Relaxed surfaces of SnGeO4 (I41md)

Miller indices refer to the conventional cell with roughly a = 6.5 Å, c = 6.0 Å. A slab's termination, or an adsorbate's site, needn't be the most stable one. Unless it was free, the lattice is the bulk crystal's, which may come from another functional.

A (110) slab with H added as an adsorbate (Ge4HO16Sn4, net moment 1 μB), relaxed in HSE06+D4 with the first 14 atoms held:
25
Lattice="5.5124 0 0 -2.1664 5.0689 0 0 0 22.9696" pbc="T T F"
O 0.144 1.512 5.838
O 1.969 4.302 5.761
Sn 1.578 2.589 6.715
Ge 5.341 0.054 6.838
O 3.397 3.338 7.491
O 1.602 0.702 7.668
O 4.298 0.682 8.235
O 0.563 3.416 8.242
Ge 2.685 0.039 9.073
Sn 4.397 2.578 9.075
O -0.981 4.413 9.936
O 2.76 1.72 9.968
O 0.103 1.879 10.533
O 1.677 4.254 10.502
Sn -0.028 0.066 11.398
Ge 1.621 2.541 11.357
O 3.184 3.244 12.165
O 1.669 0.867 12.255
O 0.49 3.2 12.717
O 4.464 0.913 12.951
Ge 4.337 2.66 13.434
Sn 0.571 5.031 13.825
O -1.074 4.06 14.504
O 3.042 1.946 14.63
H 2.573 2.605 15.15
